Relaxed structures from a DFT study of these cases:
- an O vacancy near the interface of amorphous SiO2 on amorphous InGaZnO4 (model 2)
- an O vacancy with added H and F near the interface of amorphous SiO2 on amorphous InGaZnO4 (model 2)

They can include metastable forms and reference structures, such as a clean host or a free molecule. Learned potentials proposed many of the starting structures, and made any amorphous part.

A periodic cell (FGa20HIn20O149Si35Zn20, charge +2), relaxed in r2SCAN:
246
Lattice="11 0 0 0 11 0 0 0 26.7144" pbc="T T T"
In 0.001 9.03 0.036
In 8.428 5.811 0.086
Zn 9.047 1.168 0.237
O 7.022 1.472 0.176
O 3.542 9.034 0.154
O 7.27 3.967 0.541
Zn 10.773 3.522 0.567
O 6.721 6.909 0.745
Zn 5.898 0.17 0.913
O 6.79 9.481 0.898
O 9.749 10.544 0.994
Ga 2.564 10.495 1.087
Zn 2.675 7.545 1.214
O 9.736 7.802 1.265
Zn 2.404 2.517 1.693
O 3.959 6.222 1.681
O 4.246 0.056 1.768
O 9.615 2.443 1.848
O 1.456 9.153 1.805
O 1.077 4.067 1.971
O 1.639 0.827 2.148
O 9.108 5.334 2.106
In 8.491 9.221 2.237
Zn 10.723 6.573 2.323
Zn 10.595 0.684 2.429
In 7.905 3.454 2.566
In 5.727 6.652 2.575
O 3.505 3.274 3.028
O 1.481 6.813 2.982
In 2.828 5.207 3.137
O 6.636 2.011 3.358
O 7.474 7.649 3.443
Ga 4.587 10.262 3.427
O 8.953 10.786 3.549
O 6.771 5.071 3.642
Ga 1.656 8.586 3.616
In 0.004 3.534 3.656
O 3.564 8.747 3.694
Ga 8.503 6.001 3.826
O 6.377 10.189 3.775
Zn 4.858 2.379 4.008
Zn 1.937 0.804 4.21
O 0.188 1.615 4.271
Ga 7.391 0.666 4.396
O 9.174 4.086 4.423
O 4.455 6.233 4.402
O 10.047 6.803 4.434
O 3.868 0.617 4.464
O 0.939 9.994 4.611
O 1.535 4.578 5.038
Zn 10.103 0.093 5.133
Zn 6.918 8.691 5.1
Ga 5.758 5.151 5.325
Ga 3.755 7.703 5.419
O 4.61 3.621 5.622
O 1.828 7.779 5.557
O 8.631 1.329 5.65
Ga 2.78 3.547 6.043
In 0.336 6.253 5.954
O 5.035 9.005 5.974
O 6.723 6.768 6.107
O 6.153 0.974 6.229
O 8.278 9.572 6.197
O 2.379 1.748 6.309
In 9.039 3.222 6.405
O 7.077 4.25 6.417
Ga 1.112 9.467 6.445
In 4.295 0.067 6.472
O 10.97 10.94 6.912
O 4.08 6.62 6.992
O 9.628 5.273 7.122
Zn 6.109 2.713 7.219
Zn 7.809 0.356 7.268
Ga 7.81 5.825 7.28
O 2.691 9.899 7.273
Ga 0.872 1.444 7.392
O 10.845 2.958 7.521
Zn 5.619 7.756 7.462
O 10.91 8.403 7.576
Ga 9.073 8.859 7.65
O 2.758 4.016 7.838
O 1.23 6.153 7.996
O 7.982 2.226 8.127
Ga 3.055 5.811 8.221
O 8.372 7.339 8.407
Zn 0.105 4.59 8.493
O 4.418 0.646 8.579
Zn 3.274 2.409 8.797
O 8.31 10.085 8.879
O 5.38 3.098 8.983
O 7.048 5.373 9.005
O 1.608 1.288 9.095
O 5.394 8.693 9.054
Ga 0.704 7.739 9.15
In 3.575 9.754 9.153
O 2.489 7.924 9.68
Ga 8.466 2.586 9.826
O 4.051 5.758 9.808
Ga 8.591 6.043 9.844
Ga 5.581 4.677 9.885
O 10.563 6.392 9.91
O 9.883 1.47 10.217
Zn 9.655 10.576 10.197
In 6.947 8.975 10.344
In 5.223 1.423 10.404
O 9.111 4.269 10.405
Ga 0.641 1.936 10.481
O 10.986 9.079 10.578
O 3.579 2.699 10.773
H 10.883 6.2 10.809
O 0.876 3.768 10.857
O 3.354 10.604 11.041
O 7.223 2.086 11.145
Ga 3.666 7.107 11.121
O 8.098 7.181 11.211
O 5.918 10.653 11.317
Ga 2.608 3.944 11.621
O 5.935 4.807 11.702
O 8.478 9.845 11.68
In 1.513 10.025 11.741
O 5.358 7.865 11.813
Zn 10.219 4.17 11.977
O 0.817 1.016 12.069
O 2.853 5.723 12.236
In 9.617 8.241 12.348
O 2.786 8.299 12.36
F 10.838 6.319 12.494
In 7.367 0.417 12.618
Zn 6.908 3.426 12.635
In 6.751 6.432 12.744
In 4.395 9.707 12.708
Zn 1.568 7.095 13.288
O 2.592 3.392 13.383
O 8.189 4.679 13.477
O 0.344 8.834 13.471
O 6.074 2.003 13.59
O 10.401 3.417 13.731
O 2.338 10.53 13.793
O 8.904 0.766 13.862
In 1.051 1.97 13.874
O 8.302 7.465 13.862
O 5.65 10.585 14.124
In 3.468 5.023 14.262
O 5.28 6.179 14.34
Si 9.182 4.062 14.649
Si 1.12 9.828 14.568
Si 5.557 1.071 14.82
O 0.094 0.025 14.975
Si 9.451 0.005 15.142
O 2.161 6.495 15.102
O 4.067 1.473 15.287
O 8.919 9.495 15.252
Si 8.194 8.074 15.373
O 8.276 3.035 15.494
O 4.045 8.197 15.576
O 1.609 2.48 15.723
Si 5.307 7.183 15.655
O 6.607 8.103 15.689
O 9.832 5.066 15.755
O 1.502 8.945 15.847
O 6.545 1.187 16.105
Si 2.559 7.754 16.102
Si 3.116 2.411 16.19
O 3.871 3.962 16.161
O 9.129 0.758 16.519
Si 7.951 1.859 16.559
O 8.877 7.274 16.57
O 5.123 6.175 16.9
Si 9.386 5.846 17.126
Si 4.65 4.727 17.445
O 3.126 1.972 17.717
O 2.627 7.49 17.666
O 5.905 3.866 17.895
O 8.201 5.066 17.892
O 7.974 2.422 18.06
O 10.551 6.142 18.195
O 0.722 0.783 18.426
Si 7.39 3.838 18.56
O 3.621 4.867 18.648
Si 1.977 1.776 18.837
Si 2.59 7.92 19.24
O 1.36 3.197 19.283
O 9.84 9.774 19.268
O 3.004 9.458 19.482
Si 10.836 0.041 19.586
Si 10.854 6.553 19.75
O 1.119 7.549 19.759
O 2.86 1.086 20.005
O 3.634 7.037 20.075
O 7.396 3.891 20.16
Si 3.793 5.443 20.172
O 9.921 1.134 20.378
O 9.678 7.427 20.452
O 0.137 5.169 20.554
Si 9.27 8.989 20.622
O 0.949 10.479 20.633
Si 2.545 10.601 20.555
Si 1.25 3.992 20.692
O 5.266 5.219 20.708
O 2.666 4.707 21.048
O 7.679 9.048 20.975
Si 6.496 4.455 21.393
Si 9.378 0.589 21.817
O 0.971 2.862 21.81
O 7.755 0.542 21.903
O 9.806 9.976 21.851
O 3.171 10.49 22.01
Si 7.219 10.016 22.228
O 5.877 3.243 22.258
O 7.322 5.494 22.274
O 5.629 9.878 22.318
O 10.025 1.507 22.973
Si 4.392 10.615 23.036
Si 0.447 2.257 23.203
O 4.88 1.105 23.41
O 9.613 4.99 23.402
O 8.821 7.413 23.372
Si 8.258 5.891 23.529
Si 5.32 2.632 23.625
O 7.819 9.735 23.719
O 1.385 1.214 24.038
O 3.969 3.375 24.193
O 0.458 3.472 24.256
O 0.945 6.003 24.272
Si 8.866 8.681 24.378
O 3.888 9.922 24.396
Si 10.775 4.9 24.492
O 6.476 2.827 24.761
O 3.216 7.344 24.809
O 10.303 9.2 24.829
O 7.561 5.646 24.937
Si 2.056 6.367 25.39
O 5.587 8.309 25.443
Si 4.006 8.651 25.37
Si 1.224 1.256 25.661
Si 3.48 3.528 25.722
O 8.17 8.192 25.795
O 2.749 4.953 25.927
O 10.243 4.927 26.05
O 10.809 1.822 26.224
O 2.408 2.347 26.262
O 1.541 10.792 26.263
Si 6.391 2.927 26.378
Si 6.741 8.248 26.537
O 1.299 7.141 26.598
O 4.781 3.19 26.685

A periodic cell (FGa20HIn20O149Si35Zn20, charge +2), relaxed in r2SCAN:
246
Lattice="11 0 0 0 11 0 0 0 26.7144" pbc="T T T"
In 10.999 9.047 0.04
In 8.414 5.808 0.079
Zn 9.039 1.182 0.233
O 7.009 1.477 0.183
O 3.55 9.049 0.156
O 7.264 3.971 0.547
Zn 10.762 3.534 0.585
O 6.717 6.916 0.744
Zn 5.889 0.171 0.919
O 6.789 9.487 0.903
O 9.744 10.561 0.992
Ga 2.566 10.51 1.078
Zn 2.678 7.558 1.212
O 9.744 7.827 1.28
Zn 2.395 2.548 1.696
O 3.954 6.233 1.695
O 4.239 0.067 1.78
O 9.604 2.445 1.844
O 1.464 9.17 1.802
O 1.064 4.087 1.995
O 1.628 0.848 2.129
O 9.097 5.352 2.095
In 8.494 9.241 2.242
Zn 10.722 6.577 2.318
Zn 10.58 0.71 2.426
In 7.909 3.465 2.574
In 5.724 6.672 2.576
O 1.479 6.827 2.985
O 3.48 3.29 3.059
In 2.828 5.232 3.164
O 6.626 2.04 3.385
O 7.462 7.672 3.443
Ga 4.581 10.279 3.442
O 8.952 10.814 3.55
O 6.766 5.093 3.644
Ga 1.652 8.595 3.607
In 0.03 3.555 3.706
O 3.558 8.763 3.709
Ga 8.496 6.022 3.812
O 6.371 10.212 3.783
Zn 4.848 2.406 4.032
Zn 1.941 0.789 4.153
O 0.217 1.625 4.295
Ga 7.384 0.687 4.411
O 9.17 4.09 4.401
O 4.453 6.257 4.417
O 10.037 6.829 4.415
O 3.851 0.637 4.471
O 0.944 9.997 4.604
Zn 10.104 0.106 5.137
O 1.52 4.61 5.091
Zn 6.909 8.711 5.103
Ga 5.763 5.178 5.332
Ga 3.752 7.726 5.432
O 1.82 7.78 5.579
O 8.633 1.335 5.663
O 4.6 3.663 5.652
In 0.263 6.321 6.001
O 5.024 9.035 5.988
Ga 2.789 3.602 6.086
O 6.723 6.784 6.121
O 6.152 1 6.235
O 8.274 9.586 6.189
O 2.474 1.792 6.416
In 9.028 3.24 6.395
O 7.075 4.265 6.406
Ga 1.121 9.453 6.439
In 4.281 0.115 6.49
O 10.978 10.913 6.911
O 4.062 6.654 7.011
O 9.637 5.265 7.071
Zn 6.124 2.736 7.231
Zn 7.808 0.384 7.286
Ga 7.834 5.831 7.277
O 2.671 9.943 7.295
Ga 0.922 1.377 7.391
O 10.857 2.869 7.41
Zn 5.632 7.774 7.461
O 10.901 8.384 7.552
Ga 9.07 8.874 7.641
O 2.656 4.121 7.897
O 7.99 2.272 8.143
O 1.162 6.18 8.098
Zn 0.55 4.367 8.239
Ga 3.028 5.99 8.313
O 8.399 7.341 8.405
O 4.438 0.643 8.599
Zn 3.294 2.455 8.801
O 8.318 10.109 8.865
O 5.333 3.126 8.962
O 7.097 5.343 8.998
O 1.608 1.376 9.118
O 5.417 8.679 9.072
Ga 0.675 7.807 9.195
In 3.604 9.742 9.154
O 2.531 7.859 9.596
Ga 8.482 2.658 9.842
O 4.093 5.778 9.834
Ga 8.632 6.052 9.847
Ga 5.612 4.689 9.883
O 9.889 1.524 10.216
O 10.532 6.611 10.165
Zn 9.662 10.632 10.178
In 5.225 1.428 10.418
H 0.06 5.822 10.366
In 6.972 8.987 10.354
Ga 0.63 2.015 10.505
O 9.127 4.32 10.474
O 0.057 9.206 10.493
O 3.588 2.708 10.792
O 0.899 3.861 10.854
O 3.385 10.614 11.032
O 7.223 2.106 11.132
Ga 3.701 7.111 11.151
O 8.055 7.193 11.192
O 5.945 10.655 11.323
Ga 2.634 3.964 11.641
O 5.954 4.813 11.702
O 8.537 9.837 11.664
In 1.525 10.104 11.74
O 5.357 7.882 11.851
Zn 10.251 4.312 12.041
O 0.841 1.09 12.08
O 2.886 5.738 12.256
In 9.661 8.168 12.275
O 2.762 8.317 12.309
In 7.4 0.415 12.605
Zn 6.924 3.434 12.642
F 10.819 6.281 12.726
In 4.397 9.712 12.72
In 6.761 6.44 12.758
Zn 1.572 7.11 13.279
O 2.587 3.416 13.401
O 0.345 8.88 13.419
O 8.186 4.703 13.5
O 6.098 1.999 13.586
O 10.392 3.431 13.752
O 8.313 7.501 13.839
O 2.358 10.535 13.782
O 8.912 0.78 13.864
In 1.034 2.015 13.905
O 5.654 10.586 14.128
In 3.474 5.039 14.282
O 5.288 6.188 14.349
Si 1.123 9.841 14.54
Si 9.177 4.077 14.669
Si 5.575 1.073 14.819
O 0.11 0.046 14.961
Si 9.466 0.018 15.142
O 2.171 6.513 15.101
O 4.088 1.492 15.29
O 8.938 9.511 15.275
Si 8.207 8.091 15.356
O 8.261 3.053 15.504
O 4.052 8.218 15.57
O 1.627 2.493 15.749
Si 5.316 7.203 15.654
O 6.617 8.121 15.674
O 9.841 5.064 15.78
O 1.496 8.953 15.818
O 6.56 1.18 16.107
Si 2.564 7.776 16.093
Si 3.139 2.422 16.202
O 3.886 3.977 16.17
O 9.154 0.786 16.514
Si 7.958 1.867 16.564
O 8.871 7.276 16.555
O 5.129 6.201 16.906
Si 9.39 5.862 17.135
Si 4.663 4.751 17.45
O 3.152 1.982 17.73
O 2.627 7.524 17.66
O 5.917 3.888 17.899
O 8.217 5.08 17.916
O 7.976 2.429 18.066
O 10.556 6.178 18.197
O 0.737 0.805 18.434
Si 7.4 3.847 18.568
O 3.63 4.888 18.65
Si 1.994 1.795 18.844
Si 2.599 7.945 19.236
O 1.378 3.219 19.285
O 9.849 9.797 19.273
O 3.008 9.484 19.48
Si 10.845 0.064 19.59
Si 10.863 6.577 19.753
O 1.133 7.566 19.766
O 2.868 1.108 20.021
O 3.65 7.064 20.064
O 7.394 3.892 20.168
Si 3.802 5.47 20.171
O 9.928 1.157 20.381
O 9.691 7.452 20.462
O 0.141 5.187 20.551
Si 9.279 9.013 20.626
O 0.954 10.499 20.64
Si 2.551 10.619 20.56
Si 1.259 4.017 20.692
O 5.272 5.24 20.71
O 2.67 4.741 21.049
O 7.688 9.069 20.979
Si 6.498 4.47 21.395
Si 9.385 0.612 21.82
O 0.981 2.888 21.812
O 7.763 0.562 21.913
O 9.813 9.999 21.858
O 3.174 10.493 22.014
Si 7.227 10.036 22.233
O 5.874 3.266 22.267
O 7.332 5.511 22.268
O 5.637 9.899 22.321
O 10.033 1.533 22.974
Si 4.396 10.63 23.037
Si 0.457 2.28 23.204
O 4.873 1.124 23.407
O 9.614 4.999 23.41
O 8.827 7.424 23.377
Si 8.261 5.903 23.527
Si 5.314 2.65 23.63
O 7.823 9.747 23.724
O 1.39 1.233 24.04
O 3.964 3.391 24.2
O 0.469 3.491 24.261
O 0.941 6.022 24.279
Si 8.869 8.693 24.382
O 3.897 9.939 24.401
Si 10.777 4.913 24.5
O 6.467 2.836 24.77
O 3.216 7.361 24.811
O 10.305 9.214 24.832
O 7.553 5.655 24.931
Si 2.054 6.386 25.393
O 5.591 8.318 25.443
Si 4.012 8.665 25.37
Si 1.22 1.274 25.662
Si 3.475 3.545 25.728
O 8.174 8.199 25.8
O 2.748 4.973 25.932
O 10.242 4.937 26.058
O 10.805 1.838 26.224
O 2.401 2.368 26.27
O 1.542 10.807 26.259
Si 6.381 2.933 26.386
Si 6.743 8.257 26.539
O 1.299 7.158 26.602
O 4.772 3.204 26.694

A periodic cell (FGa20HIn20O149Si35Zn20, charge +2), relaxed in r2SCAN:
246
Lattice="11 0 0 0 11 0 0 0 26.7144" pbc="T T T"
In 10.992 9.042 0.047
In 8.404 5.79 0.077
Zn 9.03 1.18 0.235
O 6.999 1.465 0.187
O 3.545 9.043 0.158
O 7.258 3.959 0.549
Zn 10.755 3.53 0.594
O 6.715 6.905 0.746
Zn 5.882 0.157 0.921
O 6.787 9.477 0.906
O 9.736 10.56 0.994
Ga 2.559 10.505 1.078
Zn 2.671 7.551 1.214
O 9.743 7.832 1.297
Zn 2.386 2.553 1.696
O 3.955 6.233 1.701
O 4.23 0.064 1.782
O 9.593 2.441 1.844
O 1.457 9.169 1.804
O 1.053 4.087 2.001
O 1.617 0.85 2.123
O 9.088 5.35 2.099
Zn 10.716 6.571 2.328
In 8.491 9.246 2.252
Zn 10.572 0.717 2.426
In 7.907 3.466 2.584
In 5.725 6.672 2.581
O 1.481 6.825 2.973
O 3.474 3.292 3.056
In 2.828 5.235 3.174
O 6.618 2.048 3.394
Ga 4.574 10.28 3.445
O 7.462 7.673 3.451
Ga 1.641 8.587 3.609
O 8.947 10.828 3.555
In 0.038 3.571 3.727
O 6.766 5.096 3.652
O 3.547 8.766 3.715
Ga 8.498 6.022 3.823
O 6.366 10.22 3.78
Zn 4.837 2.413 4.036
Zn 1.938 0.786 4.135
O 0.229 1.637 4.309
Ga 7.378 0.698 4.422
O 9.171 4.091 4.412
O 4.45 6.262 4.423
O 10.046 6.811 4.43
O 3.842 0.64 4.472
O 0.937 10 4.597
Zn 10.104 0.127 5.137
O 1.519 4.622 5.105
Zn 6.895 8.716 5.099
Ga 5.757 5.178 5.333
Ga 3.737 7.729 5.434
O 1.807 7.774 5.58
O 8.638 1.359 5.668
O 4.589 3.671 5.655
O 5.016 9.04 5.987
Ga 2.78 3.625 6.111
In 0.24 6.312 6.059
O 6.708 6.79 6.13
O 6.155 0.998 6.227
O 8.263 9.592 6.178
O 2.495 1.81 6.448
In 9.049 3.266 6.418
O 7.064 4.268 6.41
Ga 1.116 9.46 6.426
In 4.276 0.118 6.486
O 10.981 10.926 6.911
O 4.04 6.664 7.017
O 9.592 5.295 7.097
Zn 6.129 2.732 7.221
Zn 7.819 0.398 7.278
Ga 7.802 5.835 7.291
O 2.668 9.935 7.293
Ga 0.921 1.399 7.385
O 10.888 2.918 7.437
Zn 5.614 7.78 7.458
O 10.887 8.364 7.505
Ga 9.066 8.875 7.619
O 2.668 4.142 7.925
O 8.005 2.285 8.139
O 1.125 6.174 8.166
Ga 3.012 6.026 8.337
Zn 0.624 4.317 8.444
O 8.363 7.376 8.44
O 4.455 0.623 8.592
Zn 3.318 2.446 8.783
O 8.338 10.13 8.843
O 5.344 3.099 8.96
O 7.094 5.336 9.016
O 1.623 1.377 9.109
O 5.427 8.664 9.082
In 3.615 9.732 9.147
Ga 0.698 7.864 9.171
O 2.57 7.836 9.566
Ga 8.491 2.675 9.834
O 4.093 5.752 9.845
Ga 8.629 6.068 9.848
Ga 5.606 4.663 9.884
Zn 9.722 10.637 10.121
O 9.891 1.544 10.233
O 10.505 6.786 10.259
In 7.03 8.971 10.305
O 0.218 9.367 10.311
In 5.223 1.391 10.425
O 9.173 4.346 10.443
Ga 0.643 2.003 10.491
H 0.044 6.027 10.527
O 3.598 2.694 10.787
O 0.92 3.872 10.771
O 3.453 10.628 11.033
O 7.236 2.106 11.118
Ga 3.711 7.1 11.143
O 8.018 7.165 11.215
O 6.009 10.619 11.305
Ga 2.65 3.965 11.612
O 8.621 9.801 11.624
O 5.929 4.776 11.71
In 1.568 10.131 11.716
O 5.347 7.851 11.863
Zn 10.266 4.282 12.023
O 0.86 1.103 12.071
O 2.876 5.736 12.249
In 9.622 8.102 12.325
O 2.759 8.321 12.278
In 7.454 0.399 12.556
Zn 6.911 3.405 12.646
In 4.434 9.677 12.702
F 10.821 6.228 12.751
In 6.725 6.406 12.763
Zn 1.583 7.106 13.258
O 2.559 3.414 13.372
O 0.334 8.856 13.373
O 8.171 4.675 13.495
O 6.105 1.941 13.554
O 10.388 3.415 13.735
O 2.339 10.521 13.768
O 8.911 0.763 13.864
In 1.033 1.998 13.903
O 8.28 7.455 13.866
O 5.651 10.54 14.133
In 3.453 5.017 14.28
O 5.269 6.164 14.363
Si 1.103 9.814 14.51
Si 9.172 4.06 14.658
Si 5.579 1.033 14.799
O 0.096 0.016 14.95
O 2.154 6.492 15.087
Si 9.456 10.989 15.139
O 4.094 1.475 15.267
O 8.922 9.482 15.256
Si 8.182 8.067 15.375
O 8.272 3.026 15.5
O 4.031 8.197 15.572
O 1.634 2.475 15.74
Si 5.295 7.184 15.665
O 6.595 8.104 15.696
O 9.829 5.055 15.767
O 1.469 8.921 15.787
O 6.559 1.158 16.09
Si 2.54 7.753 16.083
Si 3.147 2.394 16.192
O 3.885 3.953 16.164
O 9.144 0.752 16.514
Si 7.954 1.842 16.558
O 8.857 7.26 16.573
O 5.11 6.184 16.917
Si 9.385 5.841 17.133
Si 4.656 4.725 17.448
O 3.152 1.948 17.718
O 2.592 7.507 17.651
O 5.915 3.866 17.89
O 8.218 5.049 17.913
O 7.967 2.401 18.061
O 10.553 6.156 18.193
O 0.736 0.78 18.429
Si 7.395 3.821 18.564
O 3.623 4.85 18.648
Si 1.996 1.768 18.837
Si 2.587 7.922 19.229
O 1.382 3.193 19.28
O 9.848 9.774 19.272
O 3 9.459 19.475
Si 10.844 0.042 19.588
Si 10.856 6.552 19.752
O 1.128 7.539 19.774
O 2.871 1.082 20.013
O 3.649 7.039 20.042
O 7.387 3.869 20.165
Si 3.796 5.446 20.164
O 9.926 1.136 20.376
O 0.131 5.158 20.543
O 9.684 7.428 20.459
Si 9.276 8.991 20.627
O 0.953 10.481 20.64
Si 2.549 10.596 20.558
Si 1.256 3.992 20.686
O 5.267 5.22 20.705
O 2.662 4.725 21.045
O 7.685 9.05 20.981
Si 6.495 4.454 21.393
Si 9.384 0.594 21.817
O 0.981 2.864 21.807
O 7.762 0.545 21.909
O 9.812 9.981 21.855
O 3.174 10.472 22.011
Si 7.226 10.019 22.234
O 5.872 3.255 22.27
O 7.331 5.498 22.26
O 5.636 9.884 22.323
O 10.03 1.517 22.97
Si 4.394 10.617 23.037
Si 0.453 2.266 23.202
O 4.866 1.113 23.4
O 9.609 4.989 23.408
O 8.821 7.412 23.377
Si 8.255 5.891 23.524
Si 5.308 2.637 23.631
O 7.823 9.735 23.726
O 1.385 1.223 24.043
O 3.958 3.38 24.201
O 0.464 3.482 24.253
O 0.936 6.013 24.28
Si 8.867 8.679 24.385
O 3.896 9.929 24.403
Si 10.772 4.903 24.499
O 6.46 2.821 24.773
O 3.211 7.354 24.813
O 10.302 9.2 24.836
O 7.545 5.641 24.926
Si 2.049 6.379 25.394
O 5.588 8.309 25.448
Si 4.008 8.656 25.373
Si 1.213 1.269 25.665
Si 3.469 3.538 25.728
O 8.172 8.184 25.802
O 2.744 4.966 25.932
O 10.235 4.926 26.056
O 10.798 1.835 26.225
O 2.393 2.363 26.271
O 1.535 10.802 26.26
Si 6.373 2.921 26.39
Si 6.742 8.247 26.543
O 1.294 7.152 26.603
O 4.765 3.197 26.696

A periodic cell (FGa20HIn20O149Si35Zn20), relaxed in r2SCAN:
246
Lattice="11 0 0 0 11 0 0 0 26.7144" pbc="T T T"
In 10.987 9.02 0.046
O 6.992 1.46 0.136
In 8.426 5.811 0.112
O 3.52 9.023 0.144
Zn 9.024 1.148 0.225
O 7.247 3.966 0.533
Zn 10.731 3.502 0.604
O 6.714 6.918 0.742
O 6.787 9.493 0.892
Zn 5.904 0.193 0.979
O 9.739 10.527 0.978
Ga 2.545 10.499 1.087
Zn 2.655 7.535 1.224
O 9.713 7.774 1.254
Zn 2.357 2.533 1.72
O 3.956 6.22 1.68
O 4.227 0.039 1.766
O 9.538 2.397 1.776
O 1.431 9.158 1.789
O 1.027 4.055 1.996
O 1.62 0.83 2.129
O 9.084 5.316 2.102
In 8.48 9.213 2.25
Zn 10.561 0.711 2.429
Zn 10.695 6.562 2.359
In 7.893 3.434 2.571
In 5.715 6.655 2.586
O 1.483 6.822 2.93
O 3.528 3.305 2.971
In 2.834 5.227 3.172
O 6.604 1.98 3.319
O 7.466 7.633 3.449
Ga 4.565 10.246 3.432
O 8.938 10.795 3.529
O 6.747 5.061 3.644
Ga 1.634 8.582 3.611
O 3.54 8.735 3.674
O 6.363 10.172 3.741
In 0.05 3.602 3.774
Ga 8.484 5.978 3.838
Zn 4.831 2.382 4.002
Zn 1.919 0.822 4.219
O 0.161 1.628 4.227
O 3.857 0.617 4.449
Ga 7.358 0.656 4.4
O 9.136 4.067 4.398
O 4.442 6.243 4.42
O 10.054 6.753 4.418
O 0.923 10.009 4.585
Zn 10.088 0.1 5.126
O 1.545 4.633 5.055
Zn 6.88 8.674 5.106
Ga 5.74 5.142 5.333
Ga 3.72 7.704 5.437
O 1.801 7.779 5.53
O 8.621 1.329 5.628
O 4.589 3.622 5.6
O 5.015 9.005 5.952
Ga 2.771 3.592 6.083
In 0.265 6.319 6.078
O 6.677 6.756 6.149
O 8.283 9.554 6.127
O 6.16 0.967 6.192
O 2.365 1.778 6.254
In 9.011 3.232 6.388
O 7.042 4.245 6.428
Ga 1.106 9.484 6.42
In 4.282 0.085 6.469
O 10.974 10.952 6.907
O 3.979 6.657 7.032
O 9.568 5.288 7.143
Zn 6.104 2.69 7.235
Zn 7.819 0.374 7.255
Ga 7.753 5.808 7.336
O 2.682 9.899 7.256
Ga 0.889 1.462 7.376
O 10.861 2.98 7.399
O 10.901 8.332 7.45
Zn 5.553 7.753 7.477
Ga 9.083 8.858 7.583
O 2.757 4.086 7.852
O 8.001 2.264 8.104
O 1.084 6.127 8.219
Ga 2.973 5.895 8.331
O 8.355 7.384 8.446
O 4.428 0.648 8.551
Zn 10.998 4.503 8.563
Zn 3.329 2.494 8.821
O 8.388 10.144 8.788
O 5.386 3.072 8.993
O 5.446 8.733 9.05
O 1.65 1.415 9.065
O 7.089 5.334 9.079
In 3.594 9.752 9.145
Ga 0.758 7.906 9.151
O 2.616 7.83 9.576
Ga 8.528 2.691 9.779
Ga 5.588 4.637 9.927
O 4.059 5.7 9.858
Ga 8.629 6.123 9.868
Zn 9.84 10.642 10.008
O 0.435 9.54 10.105
O 9.929 1.567 10.178
O 9.397 4.398 10.211
O 10.519 6.978 10.345
In 7.087 8.993 10.25
In 5.203 1.356 10.441
Ga 0.686 2.032 10.467
H 0.065 6.274 10.73
O 3.615 2.714 10.81
O 0.949 3.864 10.86
O 3.536 10.691 11.042
O 7.31 2.182 11.107
Ga 3.687 7.12 11.116
O 8.004 7.169 11.251
O 6.113 10.624 11.316
Ga 2.678 4.002 11.631
O 8.752 9.822 11.551
In 1.622 10.175 11.715
O 5.892 4.765 11.764
O 5.334 7.828 11.836
O 0.851 1.114 12.046
Zn 10.335 4.284 11.999
O 2.864 5.786 12.27
O 2.776 8.386 12.295
In 7.639 0.472 12.426
In 9.616 8.105 12.376
Zn 6.882 3.398 12.679
In 4.529 9.676 12.661
F 10.833 6.201 12.783
In 6.697 6.421 12.771
Zn 1.59 7.156 13.264
O 2.613 3.438 13.398
O 0.348 8.859 13.437
O 6.167 1.847 13.517
O 8.185 4.666 13.492
O 10.394 3.382 13.727
O 2.29 10.633 13.795
O 8.911 0.755 13.927
In 1.099 1.985 13.879
O 8.247 7.475 13.91
O 5.574 10.472 14.232
In 3.476 5.073 14.274
O 5.297 6.212 14.426
Si 1.106 9.854 14.542
Si 9.189 4.037 14.642
Si 5.595 0.991 14.781
O 0.089 0.023 15.032
O 2.167 6.536 15.111
O 4.136 1.54 15.244
Si 9.46 10.988 15.195
O 8.934 9.482 15.336
Si 8.189 8.072 15.422
O 8.273 3.033 15.516
O 1.649 2.481 15.741
Si 5.317 7.214 15.734
O 4.057 8.225 15.666
O 9.85 5.026 15.769
O 6.623 8.119 15.823
O 1.518 8.983 15.83
O 6.556 1.157 16.093
Si 2.552 7.784 16.109
Si 3.168 2.421 16.17
O 3.885 3.987 16.188
O 9.134 0.758 16.567
Si 7.943 1.844 16.561
O 8.902 7.245 16.59
O 5.124 6.204 16.984
Si 9.409 5.815 17.125
Si 4.649 4.741 17.468
O 3.173 1.953 17.7
O 2.565 7.496 17.68
O 5.903 3.882 17.929
O 8.232 5.045 17.919
O 7.944 2.403 18.072
O 10.577 6.118 18.199
O 0.75 0.777 18.414
Si 7.394 3.828 18.569
O 3.613 4.853 18.672
Si 2.014 1.77 18.806
Si 2.574 7.914 19.247
O 1.39 3.188 19.269
O 9.87 9.761 19.255
O 2.994 9.451 19.492
Si 10.852 0.043 19.567
Si 10.856 6.532 19.752
O 1.116 7.535 19.806
O 2.885 1.083 19.989
O 3.63 7.036 20.077
O 7.397 3.888 20.174
Si 3.79 5.442 20.182
O 9.918 1.128 20.346
O 9.672 7.412 20.44
O 0.136 5.143 20.553
Si 9.28 8.981 20.602
O 0.955 10.503 20.638
Si 2.553 10.608 20.552
Si 1.26 3.974 20.682
O 5.263 5.229 20.723
O 7.686 9.047 20.951
O 2.662 4.706 21.062
Si 6.49 4.449 21.399
Si 9.38 0.586 21.788
O 0.98 2.831 21.786
O 9.81 9.973 21.829
O 7.758 0.538 21.871
O 3.181 10.499 22.005
O 5.857 3.231 22.244
Si 7.226 10.014 22.208
O 7.308 5.481 22.295
O 5.635 9.876 22.3
O 10.022 1.506 22.943
Si 4.402 10.609 23.034
Si 0.449 2.247 23.188
O 4.895 1.094 23.413
O 9.606 4.992 23.403
O 8.803 7.414 23.361
Si 8.253 5.89 23.541
Si 5.311 2.631 23.623
O 7.832 9.743 23.694
O 1.377 1.203 24.024
O 3.95 3.362 24.178
O 0.459 3.473 24.22
O 0.936 5.997 24.264
Si 8.862 8.681 24.374
O 3.89 9.906 24.382
Si 10.77 4.891 24.496
O 6.47 2.851 24.745
O 3.212 7.339 24.787
O 10.305 9.181 24.819
O 7.567 5.657 24.953
Si 2.05 6.367 25.379
O 5.579 8.304 25.44
Si 3.998 8.641 25.371
Si 1.212 1.253 25.653
Si 3.463 3.52 25.712
O 8.154 8.212 25.782
O 2.747 4.953 25.905
O 10.237 4.905 26.046
O 10.792 1.819 26.189
O 2.388 2.35 26.24
O 1.541 10.79 26.245
Si 6.379 2.926 26.369
Si 6.732 8.258 26.541
O 1.295 7.143 26.578
O 4.767 3.184 26.661
